Relaxed point defects in WO3 (P-1)

Each is one defect in a periodic cell, named by the atoms that it adds and removes. Nearby atoms may have rearranged, and its site needn't be the most stable one. Unless it was free, the lattice is the bulk crystal's, which may come from another functional.

Ta in place of one W atom (O48TaW15, charge +3), loosely relaxed in r2SCAN:
64
Lattice="7.2555 -7.5415 -0.0012 -7.4664 -7.5079 0.0279 7.2525 -0.1609 -7.7466" pbc="T T T"
O 4.986 -11.399 -7.677
O 9.189 -11.364 -7.712
O 8.761 -7.24 -7.699
O 5.088 -3.881 -7.674
O 1.401 -7.252 -7.642
O 9.395 -10.178 -7.089
O 1.934 -9.453 -6.173
O 7.052 -11.197 -6.058
W 9.069 -3.711 -6.074
O 7.235 -3.611 -6.134
W 5.313 -7.879 -6.041
W 12.631 -7.915 -6.019
O 10.688 -7.726 -6.05
O 3.52 -7.407 -6.014
O 5.384 -13.415 -5.892
O 5.695 -5.876 -5.911
O 5.064 -9.607 -5.652
O 7.315 -8.099 -5.688
O -0.184 -7.928 -5.572
Ta 1.616 -3.956 -5.552
O 5.231 -2.106 -5.623
O 3.387 -11.637 -5.507
W 5.265 -11.645 -5.532
W 1.638 -7.635 -5.531
W 8.958 -7.328 -5.48
O 3.578 -4.116 -5.481
W 5.434 -4.132 -5.542
O 1.403 -5.78 -5.415
O 8.694 -5.593 -5.42
O 1.347 -10.877 -3.972
O -2.286 -7.52 -3.899
O 5.225 -7.543 -3.922
O 5.544 -11.644 -3.801
O 1.925 -7.827 -3.828
O 9.226 -7.682 -3.776
O 5.753 -4.129 -3.817
O 1.442 -3.309 -3.805
W 1.646 -11.008 -2.257
O 3.486 -11.089 -2.187
W -1.966 -7.711 -2.178
W 5.411 -7.731 -2.187
O -0.145 -7.362 -2.186
O 1.88 -5.57 -2.214
O 3.613 -3.608 -2.187
O 1.796 -13.027 -2.074
O -1.832 -9.507 -2.097
O 5.525 -9.524 -2.09
O 7.242 -7.407 -2.101
W 1.79 -3.52 -1.974
O 1.468 -9.3 -1.762
O 3.544 -7.691 -1.701
W 1.725 -7.284 -1.677
O -2.141 -5.73 -1.733
O 5.263 -5.749 -1.75
W 1.634 -14.764 -1.629
W -1.993 -11.474 -1.643
O -0.124 -11.46 -1.618
O -3.827 -7.675 -1.64
O -0.061 -3.952 -1.639
W -1.926 -3.949 -1.648
O 1.637 -1.806 -1.585
O -1.72 -7.78 -0.032
O 5.58 -7.803 -0.006
O 2.074 -3.989 -0.042

Ta in place of one W atom (O48TaW15, atomic moments summing to 0.8 μB), loosely relaxed in r2SCAN:
64
Lattice="7.2555 -7.5415 -0.0012 -7.4664 -7.5079 0.0279 7.2525 -0.1609 -7.7466" pbc="T T T"
O 4.984 -11.369 -7.68
O 1.368 -7.398 -7.673
O 8.723 -7.435 -7.694
O 5.083 -3.833 -7.689
O 7.09 -11.135 -6.072
W 12.635 -7.863 -6.052
O 3.493 -7.367 -6.075
O 10.855 -7.383 -6.094
W 9.071 -3.708 -6.053
O 7.213 -3.607 -6.07
W 8.952 -11.228 -6.031
O 9.259 -9.453 -6.015
O 1.902 -9.445 -5.983
W 5.275 -7.846 -6.036
O 5.53 -13.362 -5.926
O 5.64 -5.835 -5.948
W 5.285 -11.617 -5.558
O 5.034 -9.581 -5.638
O 1.415 -5.685 -5.596
O 8.772 -5.694 -5.622
O 3.537 -4.144 -5.555
W 5.393 -4.094 -5.577
O 5.145 -2.056 -5.646
O 3.424 -11.668 -5.521
O -0.186 -7.888 -5.519
O 7.173 -7.906 -5.524
W 1.608 -7.467 -5.53
W 8.967 -7.478 -5.549
O 1.477 -3.575 -3.992
O 1.369 -11.095 -3.893
O -2.264 -7.505 -3.885
O 5.087 -7.518 -3.901
O 5.549 -11.644 -3.818
O 1.947 -7.697 -3.813
O 9.317 -7.688 -3.836
O 5.677 -4.129 -3.838
W 1.646 -11.148 -2.15
O 3.499 -11.063 -2.2
W -1.919 -7.717 -2.172
W 5.426 -7.746 -2.19
O -0.129 -7.293 -2.185
O 7.221 -7.312 -2.201
Ta 1.764 -3.638 -2.171
O 3.684 -3.507 -2.244
O 1.872 -13.147 -2.081
O -1.723 -9.498 -2.096
O 5.615 -9.525 -2.128
O 2.027 -5.668 -2.097
O 1.403 -9.385 -1.777
O 1.509 -1.784 -1.801
O -0.181 -11.583 -1.667
W -2.046 -11.497 -1.658
W -5.597 -7.37 -1.654
W 1.767 -7.404 -1.679
O -2.237 -5.751 -1.713
O 5.142 -5.77 -1.731
O -0.113 -4.078 -1.666
W -1.936 -3.978 -1.663
O 3.552 -7.851 -1.624
O -3.802 -7.794 -1.612
O 1.923 -11.369 -0.024
O -1.68 -7.784 -0.02
O 5.679 -7.807 -0.037
O 2.059 -3.835 -0.033

Ta in place of one W atom (O48TaW15, charge +2, atomic moments summing to 0.9 μB), loosely relaxed in r2SCAN:
64
Lattice="7.2555 -7.5415 -0.0012 -7.4664 -7.5079 0.0279 7.2525 -0.1609 -7.7466" pbc="T T T"
O 5 -11.388 -7.679
O 9.227 -11.368 -7.698
O 8.777 -7.254 -7.697
O 5.092 -3.875 -7.675
O 1.419 -7.26 -7.645
O 9.412 -10.17 -7.094
O 1.948 -9.453 -6.169
W 9.064 -3.708 -6.059
O 7.233 -3.595 -6.124
O 7.051 -11.168 -6.04
W 5.302 -7.873 -6.032
W 12.628 -7.908 -6.013
O 10.694 -7.693 -6.04
O 3.512 -7.376 -6
O 5.401 -13.408 -5.898
O 5.708 -5.873 -5.912
O 5.031 -9.596 -5.652
O 7.304 -8.106 -5.699
O -0.184 -7.946 -5.584
Ta 1.609 -3.959 -5.551
O 5.21 -2.099 -5.63
O 3.385 -11.649 -5.516
W 5.271 -11.638 -5.545
W 1.634 -7.633 -5.539
W 8.945 -7.33 -5.493
O 3.575 -4.141 -5.469
W 5.418 -4.133 -5.549
O 1.369 -5.783 -5.419
O 8.672 -5.598 -5.418
O 1.35 -10.892 -3.97
O -2.266 -7.515 -3.901
O 5.232 -7.541 -3.921
O 5.534 -11.635 -3.81
O 1.912 -7.833 -3.833
O 9.208 -7.698 -3.79
O 5.742 -4.118 -3.823
O 1.445 -3.333 -3.799
W 1.649 -11.012 -2.247
O 3.489 -11.035 -2.19
W -1.946 -7.711 -2.174
W 5.427 -7.734 -2.181
O -0.145 -7.307 -2.168
O 1.946 -5.588 -2.207
O 3.608 -3.55 -2.163
O 1.864 -13.043 -2.072
O -1.775 -9.497 -2.097
O 5.59 -9.514 -2.086
O 7.243 -7.344 -2.095
W 1.787 -3.526 -1.959
O 1.412 -9.313 -1.766
O 5.208 -5.738 -1.757
O 3.545 -7.757 -1.71
O -3.832 -7.74 -1.663
W 1.748 -7.288 -1.682
O -2.202 -5.72 -1.737
W -1.926 -3.955 -1.655
W 1.652 -14.77 -1.639
W -1.983 -11.477 -1.649
O -0.123 -11.519 -1.633
O -0.064 -4.011 -1.65
O 1.574 -1.819 -1.582
O -1.741 -7.767 -0.026
O 5.576 -7.789 -0.004
O 2.061 -3.996 -0.029

V in place of one W atom (O48VW15, charge -1), loosely relaxed in r2SCAN:
64
Lattice="7.2555 -7.5415 -0.0012 -7.4664 -7.5079 0.0279 7.2525 -0.1609 -7.7466" pbc="T T T"
O 4.99 -11.317 -7.671
O 1.394 -7.469 -7.701
O 5.101 -3.8 -7.684
O 10.865 -7.369 -6.065
O 3.5 -7.349 -6.07
W 9.07 -3.725 -6.073
O 7.219 -3.598 -6.063
W 8.961 -11.263 -6.045
O 7.109 -11.123 -6.046
O 1.927 -9.472 -6.004
O 9.287 -9.499 -5.999
W 12.661 -7.855 -6.045
W 5.285 -7.833 -6.043
O 5.657 -5.818 -5.953
O 5.548 -13.338 -5.944
O 5.134 -2.05 -5.65
W 5.284 -11.602 -5.563
O 5.027 -9.569 -5.642
O -0.184 -7.918 -5.575
O 7.179 -7.928 -5.612
W 8.987 -7.497 -5.594
O 1.405 -5.697 -5.591
O 8.763 -5.715 -5.637
W 5.39 -4.079 -5.574
O 3.429 -11.687 -5.526
W 1.628 -7.483 -5.535
O 3.542 -4.168 -5.536
O 1.388 -11.122 -3.9
O 9.261 -7.741 -3.873
O 5.128 -7.476 -3.933
O -2.192 -7.446 -3.913
O 1.493 -3.638 -3.912
O 5.559 -11.613 -3.822
O 1.923 -7.749 -3.848
O 5.669 -4.09 -3.834
W 1.663 -11.359 -2.172
O 3.519 -11.036 -2.176
W -1.853 -7.658 -2.187
W 5.399 -7.686 -2.198
O -0.088 -7.298 -2.157
O 7.215 -7.282 -2.185
W 1.777 -3.919 -2.187
O 3.621 -3.504 -2.191
O 1.85 -13.153 -2.124
O -1.742 -9.458 -2.115
O 5.608 -9.476 -2.129
O 1.969 -5.665 -2.124
O 1.542 -1.887 -1.756
O -0.184 -11.504 -1.657
W -2.053 -11.424 -1.656
O 1.468 -9.409 -1.71
O 3.542 -7.763 -1.704
O -3.802 -7.732 -1.707
W -5.628 -7.627 -1.673
O -2.182 -5.69 -1.723
O 5.162 -5.698 -1.737
O -0.079 -3.992 -1.666
W -1.936 -3.907 -1.669
V 1.762 -7.702 -1.613
O 1.937 -11.424 -0.014
O -1.72 -7.758 -0.037
O 5.64 -7.777 -0.041
O 1.539 -7.364 0.006
O 2.044 -3.891 -0.04

V in place of one W atom (O48VW15, charge +1), loosely relaxed in r2SCAN:
64
Lattice="7.2555 -7.5415 -0.0012 -7.4664 -7.5079 0.0279 7.2525 -0.1609 -7.7466" pbc="T T T"
O 5.023 -11.365 -7.708
O 1.365 -7.365 -7.657
O 8.752 -7.404 -7.697
O 2.697 -4.215 -6.988
O 7.138 -11.157 -6.163
O 1.907 -9.469 -6.106
W 12.612 -7.889 -6.061
O 10.823 -7.401 -6.06
W 9.146 -3.707 -6.118
O 7.225 -3.606 -6.089
W 5.236 -7.839 -6.047
O 3.457 -7.366 -6.019
O 5.63 -5.822 -6.014
O 5.509 -13.364 -5.944
O 9.171 -9.464 -5.918
V 8.812 -11.084 -5.741
O 5.054 -9.591 -5.652
O 3.431 -4.289 -5.745
W 5.489 -4.068 -5.675
O 5.066 -2.094 -5.693
O 3.44 -11.672 -5.561
W 5.314 -11.619 -5.6
O -0.227 -7.965 -5.565
O 7.145 -7.858 -5.569
O 8.759 -5.654 -5.592
W 1.559 -7.427 -5.487
W 8.939 -7.439 -5.531
O 1.293 -5.713 -5.404
O 1.354 -10.938 -3.991
O 5.58 -11.627 -3.861
O -2.255 -7.513 -3.903
O 5.115 -7.489 -3.916
O 5.528 -4.113 -3.916
O 1.489 -3.534 -3.891
O 1.881 -7.804 -3.785
O 9.249 -7.65 -3.81
W 1.634 -11.109 -2.289
O 3.478 -11.081 -2.187
O 5.611 -9.527 -2.166
W -1.948 -7.733 -2.185
W 5.414 -7.742 -2.203
O -0.146 -7.353 -2.153
O 7.222 -7.316 -2.164
O 3.602 -3.545 -2.18
O -1.771 -9.52 -2.135
O 1.979 -5.642 -2.125
W 1.762 -3.574 -2.117
O 1.871 -13.074 -1.995
O -2.206 -5.728 -1.759
O 5.146 -5.748 -1.753
O 1.519 -1.843 -1.753
O -0.161 -11.589 -1.722
W -2.026 -11.493 -1.685
O 1.426 -9.451 -1.657
O -3.842 -7.779 -1.655
O 3.543 -7.841 -1.679
W 1.757 -7.361 -1.688
O -0.064 -4.063 -1.708
W -1.919 -3.963 -1.719
W -5.621 -7.302 -1.638
O 5.623 -7.802 -0.05
O 2.044 -3.917 -0.09
O -1.762 -7.783 -0.036
O -2.105 -3.658 0.009

V in place of one W atom (O48VW15, charge +3), loosely relaxed in r2SCAN:
64
Lattice="7.2555 -7.5415 -0.0012 -7.4664 -7.5079 0.0279 7.2525 -0.1609 -7.7466" pbc="T T T"
O 4.974 -11.397 -7.656
O 5.094 -3.86 -7.665
O 1.338 -7.287 -7.637
O 10.774 -7.513 -6.194
O 1.772 -9.453 -6.084
O 9.144 -9.433 -6.062
W 12.612 -7.855 -6.056
W 5.305 -7.834 -6.064
O 3.492 -7.497 -6.11
W 9.073 -3.727 -6.073
O 7.117 -11.281 -6.018
W 8.97 -11.231 -6.041
O 7.219 -3.746 -6.026
O 5.385 -13.373 -5.871
O 5.527 -5.843 -5.899
O 5.185 -9.586 -5.662
O 7.241 -7.798 -5.628
W 1.595 -7.466 -5.628
O 8.92 -5.737 -5.557
O 5.235 -2.056 -5.644
W 5.279 -11.602 -5.51
O 3.415 -11.535 -5.467
O -0.192 -7.79 -5.518
O 1.54 -5.699 -5.481
W 5.386 -4.086 -5.524
O 3.518 -4.032 -5.482
W 9.035 -7.521 -5.395
O 1.352 -11.063 -3.851
O 2.014 -7.915 -3.881
O 5.152 -7.556 -3.909
O -2.298 -7.528 -3.871
O 1.452 -3.5 -3.853
O 5.552 -11.623 -3.778
O 5.648 -4.118 -3.791
O 9.368 -7.813 -3.717
O -0.081 -7.379 -2.283
W -1.852 -7.723 -2.169
W 5.507 -7.735 -2.198
O 7.271 -7.299 -2.204
O 3.535 -3.665 -2.157
O 1.916 -13.165 -2.15
W 1.596 -11.314 -2.146
O 3.478 -11.055 -2.133
O -1.823 -9.524 -2.066
O 5.633 -9.519 -2.071
V 1.882 -7.89 -2.122
W 1.649 -3.511 -2.106
O 1.912 -5.699 -2.01
O 3.522 -7.853 -1.712
O 5.17 -5.779 -1.717
O -2.184 -5.74 -1.727
W 5.362 -3.994 -1.659
O 1.489 -1.789 -1.661
O -0.183 -11.57 -1.641
O 1.401 -9.424 -1.602
W -5.551 -7.381 -1.606
O -0.065 -4.057 -1.636
W -2.001 -3.959 -1.646
O -3.809 -7.754 -1.527
O 1.559 -6.348 -0.945
O 1.936 -11.44 0.008
O 5.672 -7.775 -0.028
O -1.639 -7.745 -0.046
O 2.046 -3.885 -0.039

V in place of one W atom (O48VW15, atomic moments summing to 0.8 μB), loosely relaxed in r2SCAN:
64
Lattice="7.2555 -7.5415 -0.0012 -7.4664 -7.5079 0.0279 7.2525 -0.1609 -7.7466" pbc="T T T"
O 5.003 -11.338 -7.688
O 1.336 -7.387 -7.689
O 8.697 -7.411 -7.715
O 5.103 -3.816 -7.698
O 10.851 -7.587 -6.159
V 8.95 -11.21 -6.133
W 5.322 -7.818 -6.065
W 12.688 -7.848 -6.074
O 3.49 -7.551 -6.142
O 7.212 -3.794 -6.056
W 9.061 -3.724 -6.072
O 5.375 -13.371 -5.969
O 7.132 -11.316 -6.048
O 9.085 -9.496 -6.05
O 1.74 -9.441 -6.003
O 5.471 -5.847 -5.979
W 5.314 -11.581 -5.56
O 5.209 -9.592 -5.622
W 9.012 -7.52 -5.553
O 1.589 -5.658 -5.61
O 8.947 -5.729 -5.613
W 5.323 -4.059 -5.564
O 3.505 -3.986 -5.555
O 5.314 -2.067 -5.626
O 3.44 -11.527 -5.522
O 7.174 -7.786 -5.506
O -0.188 -7.728 -5.489
W 1.647 -7.427 -5.535
O 1.369 -11.095 -3.889
O -2.308 -7.488 -3.903
O 5.056 -7.509 -3.918
O 1.47 -3.545 -3.909
O 5.552 -11.678 -3.821
O 1.987 -7.69 -3.828
O 9.351 -7.746 -3.846
O 5.629 -4.158 -3.835
W 1.637 -11.121 -2.151
O 3.499 -11.086 -2.178
O 5.598 -9.525 -2.153
W -1.928 -7.721 -2.2
W 5.433 -7.738 -2.214
O -0.135 -7.314 -2.238
O 7.226 -7.333 -2.249
W 1.744 -3.59 -2.2
O 3.614 -3.551 -2.205
O 1.876 -13.159 -2.08
O -1.758 -9.506 -2.142
O 1.982 -5.622 -2.096
O 1.416 -9.37 -1.79
O 1.52 -1.839 -1.792
O -0.182 -11.578 -1.668
W -2.046 -11.493 -1.664
W -5.595 -7.358 -1.664
W 1.768 -7.362 -1.692
O 5.155 -5.763 -1.714
O -2.207 -5.745 -1.703
O -0.077 -4.051 -1.68
W -1.93 -3.969 -1.671
O -3.806 -7.801 -1.597
O 3.554 -7.814 -1.617
O 1.922 -11.349 -0.003
O -1.625 -7.796 -0.036
O 5.738 -7.819 -0.048
O 2.049 -3.843 -0.04

V in place of one W atom (O48VW15, charge +2, atomic moments summing to 0.8 μB), loosely relaxed in r2SCAN:
64
Lattice="7.2555 -7.5415 -0.0012 -7.4664 -7.5079 0.0279 7.2525 -0.1609 -7.7466" pbc="T T T"
O 5.079 -11.404 -7.683
O 9.251 -4.227 -7.742
O 5.097 -3.872 -7.697
W 9.043 -11.265 -6.168
O 1.878 -9.477 -6.083
O 9.259 -9.497 -6.058
W 5.291 -7.852 -6.064
W 12.651 -7.863 -6.081
O 3.494 -7.423 -6.087
O 10.86 -7.402 -6.105
O 7.224 -3.662 -6.028
O 5.535 -13.352 -5.911
W 1.638 -11.225 -5.94
O 5.582 -5.826 -5.911
O 7.212 -11.18 -5.838
O 5.093 -9.601 -5.698
O 5.16 -2.065 -5.712
O 3.438 -11.649 -5.559
W 5.344 -11.611 -5.554
O -0.168 -7.881 -5.591
O 7.199 -7.898 -5.596
W 1.623 -7.454 -5.551
W 8.993 -7.485 -5.55
O 1.47 -5.672 -5.551
W 5.411 -4.077 -5.575
O 8.804 -5.712 -5.54
O 3.479 -4.106 -5.474
O 1.388 -11.017 -3.937
O 5.145 -7.567 -3.918
O -2.225 -7.534 -3.914
O 5.491 -11.627 -3.802
O 1.92 -7.774 -3.848
O 9.32 -7.728 -3.835
O 5.608 -4.077 -3.831
O 1.433 -2.574 -2.993
O 1.972 -13.096 -2.171
W 1.513 -11.161 -2.177
O 3.478 -11.006 -2.157
W -1.907 -7.737 -2.198
W 5.487 -7.747 -2.206
O -0.12 -7.289 -2.196
O 7.287 -7.338 -2.241
O 2.004 -5.678 -2.22
O -1.753 -9.519 -2.097
O 5.658 -9.532 -2.092
O 3.522 -3.605 -2.086
O -0.178 -11.597 -1.779
O 5.152 -5.774 -1.777
O -2.254 -5.734 -1.759
O 1.505 -1.953 -1.826
W 1.706 -14.801 -1.74
O 1.348 -9.391 -1.709
O -3.819 -7.84 -1.678
O 3.551 -7.843 -1.698
W 1.763 -7.538 -1.694
O -0.049 -4.131 -1.71
V 1.661 -4.081 -1.73
W -2.068 -3.956 -1.697
W 5.246 -3.979 -1.715
O 1.93 -11.451 -0.122
O 5.68 -7.761 -0.07
O -1.69 -7.742 -0.052
O -5.854 -7.214 -0.009
O 1.521 -7.234 0.01

Ti in place of one W atom (O48TiW15, charge -2), loosely relaxed in r2SCAN:
64
Lattice="7.2555 -7.5415 -0.0012 -7.4664 -7.5079 0.0279 7.2525 -0.1609 -7.7466" pbc="T T T"
O 9.154 -11.546 -7.714
O 4.972 -11.358 -7.669
O 1.357 -7.445 -7.659
O 8.713 -7.423 -7.695
O 5.116 -3.825 -7.682
O 7.08 -11.112 -6.06
O 3.498 -7.353 -6.088
O 10.861 -7.364 -6.107
W 9.076 -3.719 -6.061
O 7.214 -3.589 -6.055
W 8.949 -11.217 -5.963
O 1.925 -9.45 -5.968
O 9.279 -9.444 -6.024
W 12.638 -7.859 -6.046
W 5.277 -7.841 -6.029
O 5.661 -5.839 -5.957
O 5.55 -13.364 -5.934
W 5.288 -11.615 -5.574
O 5.016 -9.575 -5.631
W 8.968 -7.488 -5.568
O 1.404 -5.702 -5.599
O 8.761 -5.701 -5.625
O 3.553 -4.158 -5.556
W 5.399 -4.093 -5.586
O 5.129 -2.052 -5.643
O 3.43 -11.689 -5.518
O -0.192 -7.909 -5.506
O 7.171 -7.921 -5.519
W 1.607 -7.48 -5.544
O 1.493 -3.569 -3.987
O 1.382 -11.121 -3.869
O 9.328 -7.688 -3.858
O -2.275 -7.49 -3.896
O 5.076 -7.498 -3.915
O 5.542 -11.638 -3.83
O 1.957 -7.709 -3.828
O 5.68 -4.13 -3.846
O 3.495 -11.092 -2.157
W -1.927 -7.709 -2.175
W 5.426 -7.719 -2.195
O -0.129 -7.298 -2.2
O 7.203 -7.29 -2.209
Ti 1.77 -3.59 -2.229
O 3.672 -3.508 -2.229
O 1.862 -13.197 -2.055
W 1.632 -11.175 -2.116
O -1.712 -9.488 -2.108
O 5.607 -9.507 -2.137
O 2.014 -5.661 -2.094
O 1.411 -9.404 -1.769
O 1.509 -1.792 -1.829
O -0.204 -11.587 -1.664
W -5.605 -7.451 -1.65
W 1.77 -7.367 -1.691
O 5.116 -5.764 -1.725
O -2.209 -5.745 -1.713
O -0.095 -4.051 -1.7
W -1.892 -3.964 -1.668
W 5.362 -3.97 -1.697
O 3.553 -7.855 -1.624
O -3.782 -7.807 -1.609
O -1.666 -7.787 -0.012
O 5.685 -7.808 -0.03
O 2.048 -3.834 -0.019

Ti in place of one W atom (O48TiW15), loosely relaxed in r2SCAN:
64
Lattice="7.2555 -7.5415 -0.0012 -7.4664 -7.5079 0.0279 7.2525 -0.1609 -7.7466" pbc="T T T"
O 5.02 -3.871 -7.653
O 5.125 -11.394 -7.636
W 9.024 -11.254 -6.15
O 9.26 -9.476 -6.068
W 12.641 -7.861 -6.066
O 3.485 -7.429 -6.112
O 10.857 -7.387 -6.124
O 7.2 -3.65 -6.066
O 1.88 -9.471 -6.022
W 5.279 -7.859 -6.046
W 9.071 -3.726 -6.03
O 5.539 -13.364 -5.901
O 5.56 -5.833 -5.917
O 7.215 -11.184 -5.819
O 5.088 -9.607 -5.653
O 5.137 -2.064 -5.678
O -0.185 -7.895 -5.555
O 7.182 -7.886 -5.569
W 1.611 -7.483 -5.56
W 8.979 -7.484 -5.583
O 1.469 -5.692 -5.592
O 8.791 -5.701 -5.603
W 5.39 -4.078 -5.572
O 3.441 -11.663 -5.527
W 5.299 -11.621 -5.522
O 3.459 -4.094 -5.396
O 1.364 -11.071 -3.946
O 1.933 -7.764 -3.86
O 9.322 -7.699 -3.873
O 5.082 -7.567 -3.919
O -2.263 -7.53 -3.91
O 5.509 -11.657 -3.778
O 5.671 -4.103 -3.842
O 1.323 -2.565 -3.188
O 7.223 -7.319 -2.258
O 2.006 -5.69 -2.269
W 1.652 -11.123 -2.204
O 3.477 -11.06 -2.208
W 5.433 -7.768 -2.202
W -1.944 -7.741 -2.189
O -0.143 -7.29 -2.192
O 1.91 -13.163 -2.117
O -1.701 -9.511 -2.094
O 5.613 -9.547 -2.086
O 3.695 -3.569 -2.142
Ti 1.865 -3.838 -1.935
O 1.407 -1.896 -1.878
O 1.381 -9.378 -1.781
O -0.139 -11.617 -1.723
O -3.824 -7.867 -1.669
O 3.539 -7.845 -1.662
W -5.602 -7.354 -1.735
W 1.746 -7.413 -1.719
O -2.282 -5.772 -1.721
O 5.166 -5.787 -1.732
W -2.03 -11.518 -1.636
O -0.12 -4.166 -1.59
W -1.894 -4.014 -1.632
O 1.961 -11.434 -0.091
O -1.688 -7.779 -0.029
O 5.683 -7.794 -0.049
O -5.893 -7.32 0.002
O 1.49 -7.209 0.01
O 2.06 -3.898 -0.009

Ti in place of one W atom (O48TiW15, charge +2), loosely relaxed in r2SCAN:
64
Lattice="7.2555 -7.5415 -0.0012 -7.4664 -7.5079 0.0279 7.2525 -0.1609 -7.7466" pbc="T T T"
O 4.994 -11.358 -7.683
O 8.757 -7.411 -7.716
O 9.505 -4.157 -7.655
W 9.023 -11.27 -6.201
W 5.311 -7.797 -6.082
W 12.663 -7.815 -6.101
O 3.49 -7.368 -6.064
O 10.855 -7.411 -6.086
O 7.271 -3.646 -6.102
O 7.196 -11.181 -6.014
O 9.257 -9.512 -6.049
O 1.886 -9.43 -6.036
O 5.491 -13.302 -5.89
W 1.624 -11.174 -5.902
O 5.607 -5.785 -5.929
O 5.219 -2.035 -5.771
O 5.108 -9.553 -5.739
O 7.187 -7.864 -5.633
O -0.16 -7.802 -5.649
W 5.4 -4.038 -5.59
W 5.308 -11.555 -5.547
W 8.998 -7.468 -5.549
W 1.645 -7.402 -5.531
O 8.842 -5.694 -5.505
O 1.497 -5.607 -5.473
O 3.527 -4.073 -5.503
O 3.468 -11.572 -5.381
O 1.323 -11.006 -3.906
O -2.213 -7.534 -3.94
O 5.148 -7.527 -3.95
O 5.703 -4.011 -3.867
O 5.662 -11.512 -3.806
O 1.871 -7.766 -3.836
O 9.254 -7.818 -3.844
O 0.741 -4.793 -2.829
O 1.892 -13.143 -2.269
O 1.866 -5.546 -2.284
O 3.643 -3.407 -2.281
W 1.565 -11.377 -2.19
O 3.483 -10.976 -2.225
W -1.931 -7.678 -2.214
W 5.437 -7.681 -2.225
O -0.131 -7.228 -2.197
O 7.226 -7.217 -2.218
O 5.654 -9.465 -2.091
O -1.702 -9.445 -2.075
O -2.288 -5.673 -1.865
O 3.515 -7.638 -1.767
O 5.141 -5.672 -1.814
W -2.071 -3.902 -1.777
O -0.182 -11.544 -1.679
W -2.109 -11.419 -1.676
O 1.412 -9.416 -1.657
O -3.825 -7.754 -1.71
W 1.678 -7.644 -1.67
W -5.643 -7.523 -1.681
O 1.438 -1.827 -1.663
O 0.018 -4.298 -1.619
Ti 1.958 -3.582 -1.645
O 2.013 -11.485 -0.139
O -1.722 -7.66 -0.077
O 5.628 -7.674 -0.098
O -5.835 -7.133 0.014
O -2.076 -3.685 -0.026

Ti in place of one W atom (O48TiW15, charge -1, atomic moments summing to 0.8 μB), loosely relaxed in r2SCAN:
64
Lattice="7.2555 -7.5415 -0.0012 -7.4664 -7.5079 0.0279 7.2525 -0.1609 -7.7466" pbc="T T T"
O 4.976 -11.37 -7.684
O 1.341 -7.434 -7.672
O 8.698 -7.443 -7.696
O 5.103 -3.827 -7.693
O 7.082 -11.125 -6.055
W 12.629 -7.867 -6.055
O 3.494 -7.366 -6.095
O 10.854 -7.38 -6.12
W 9.081 -3.707 -6.09
O 7.21 -3.597 -6.071
W 8.96 -11.219 -5.993
O 1.909 -9.438 -5.974
O 9.256 -9.444 -5.993
W 5.269 -7.847 -6.04
O 5.652 -5.843 -5.959
O 5.538 -13.367 -5.936
O 8.764 -5.687 -5.66
W 5.291 -11.622 -5.574
O 5.024 -9.579 -5.638
W 8.96 -7.471 -5.558
O 1.408 -5.702 -5.621
O 3.55 -4.153 -5.573
W 5.405 -4.099 -5.589
O 5.132 -2.054 -5.645
O 3.423 -11.676 -5.548
O -0.195 -7.9 -5.493
O 7.168 -7.906 -5.504
W 1.599 -7.477 -5.53
O 1.497 -3.619 -3.983
O 1.384 -11.104 -3.892
O 9.338 -7.637 -3.852
O -2.288 -7.488 -3.889
O 5.072 -7.505 -3.905
O 5.683 -4.131 -3.851
O 5.529 -11.654 -3.83
O 1.964 -7.692 -3.817
O 3.673 -3.547 -2.251
O 3.49 -11.087 -2.174
O 5.555 -9.529 -2.152
W -1.931 -7.706 -2.178
W 5.396 -7.747 -2.192
O 7.241 -7.414 -2.212
O -0.136 -7.301 -2.212
Ti 1.774 -3.698 -2.241
W 1.637 -11.119 -2.146
O -1.762 -9.49 -2.106
O 2.017 -5.669 -2.084
O 1.849 -13.145 -2.046
O 1.588 -1.812 -1.87
O 1.398 -9.366 -1.794
O -0.189 -11.551 -1.682
W -2.075 -11.489 -1.671
W -5.607 -7.352 -1.655
W 1.753 -7.375 -1.684
O -2.215 -5.757 -1.704
O 5.18 -5.784 -1.738
W -1.905 -3.971 -1.671
O -0.103 -4.01 -1.706
O -3.815 -7.799 -1.59
O 3.553 -7.846 -1.614
O 2.042 -3.799 -0.055
O 1.899 -11.347 0.001
O -1.663 -7.793 -0.02
O 5.691 -7.823 -0.035

Ti in place of one W atom (O48TiW15, charge +1, atomic moments summing to 0.8 μB), loosely relaxed in r2SCAN:
64
Lattice="7.2555 -7.5415 -0.0012 -7.4664 -7.5079 0.0279 7.2525 -0.1609 -7.7466" pbc="T T T"
O 5.02 -11.384 -7.68
O 9.206 -11.369 -7.652
O 1.41 -7.294 -7.657
O 8.775 -7.279 -7.697
O 5.107 -3.885 -7.668
O 9.418 -10.197 -7.045
O 1.926 -9.423 -6.152
W 9.031 -3.672 -6.097
O 7.223 -3.594 -6.098
O 7.045 -11.176 -5.998
W 5.349 -7.856 -6.026
O 10.715 -7.674 -6.046
O 3.522 -7.37 -5.995
W 5.437 -0.375 -6.004
O 5.394 -13.41 -5.887
O 5.719 -5.878 -5.898
O 7.314 -8.091 -5.692
O 5.053 -9.578 -5.65
O -0.187 -7.957 -5.58
Ti 1.532 -3.954 -5.613
O 5.176 -2.109 -5.636
O 3.387 -11.618 -5.542
W 5.251 -11.637 -5.54
W 1.678 -7.555 -5.533
W 8.986 -7.325 -5.504
O 1.352 -5.77 -5.47
O 8.715 -5.596 -5.452
O 3.552 -4.214 -5.459
W 5.331 -4.135 -5.531
O 1.372 -10.92 -3.951
O -2.266 -7.526 -3.894
O 5.221 -7.547 -3.909
O 5.499 -11.634 -3.797
O 1.92 -7.8 -3.82
O 9.229 -7.686 -3.795
O 5.711 -4.107 -3.803
O 1.475 -3.37 -3.846
W 1.644 -11.025 -2.227
W -1.942 -7.713 -2.168
W 5.431 -7.735 -2.169
O -0.145 -7.288 -2.168
O 1.966 -5.593 -2.19
O 3.614 -3.534 -2.16
O 1.885 -13.057 -2.058
O 3.488 -11.024 -2.146
O -1.75 -9.494 -2.083
O 5.606 -9.514 -2.074
O 7.238 -7.319 -2.108
W 1.777 -3.524 -2.056
O 1.397 -9.318 -1.762
W -1.991 -11.482 -1.655
O -3.826 -7.763 -1.652
O 3.545 -7.777 -1.699
W 1.751 -7.297 -1.685
O -2.219 -5.726 -1.732
O 5.183 -5.742 -1.746
W -1.922 -3.961 -1.654
O -0.068 -4.031 -1.677
O 1.551 -1.814 -1.652
O -0.125 -11.544 -1.637
W -5.6 -7.249 -1.646
O 2.032 -3.952 -0.054
O -1.726 -7.753 -0.025
O 5.6 -7.786 -0.006
